Computed properties of Zr4SiGeAs2Te4 (I-42m)

Zr4SiGeAs2Te4 was derived from Zr2GeAsTe2 (P-4m2; itself a constructed crystal) by replacing 50% of the Ge by Si in an ordered pattern.

How was it computed?
The geometry is from rev-vdW-DF2 (Quantum ESPRESSO, 40 Ry cutoff) under symmetry constraints.

Computing times, on virtual CPUs of a shared Intel Xeon server
Method | k-points | One run
rev-vdW-DF2 (Quantum ESPRESSO) | 6×6×6 | 2.6 min on 8 CPUs
One run is the wall time to compute the 12-atom cell from scratch, at fixed geometry with those k-points, plus any analysis of its bands, orbitals and charges, which differs between methods.

The density of states is a broadened average over interpolated bands, and can be 20% or more from the value at the Fermi level itself.

Where are the atoms?
{"space_group": "I-42m (No. 121)", "abc_angstrom": [5.491, 5.491, 17.354], "angles": [90, 90, 90], "sites": [["Si", "2a", 0, 0, 0], ["Ge", "2b", 0, 0, 0.5], ["As", "4c", 0, 0.5, 0], ["Zr", "8i", 0.2474, 0.2474, 0.1198], ["Te", "8i", 0.2485, 0.2485, 0.3122]]}

What does the calculation predict?
Property | rev-vdW-DF2
Formation energy (eV/atom) | −0.854
Volume per atom (Å³) | 21.80
Density of states within 0.4 eV of E_F (states/eV per atom) | 0.35

It has no band gap in rev-vdW-DF2. r2SCAN+D3(BJ) in the program VASP has no result, as it relaxes the crystal to another structure.

What is known of its stability?
Its rev-vdW-DF2 energy of mixing from Zr2GeAsTe2 and Zr2SiAsTe2 in the P-4m2 structure is +9 meV/atom.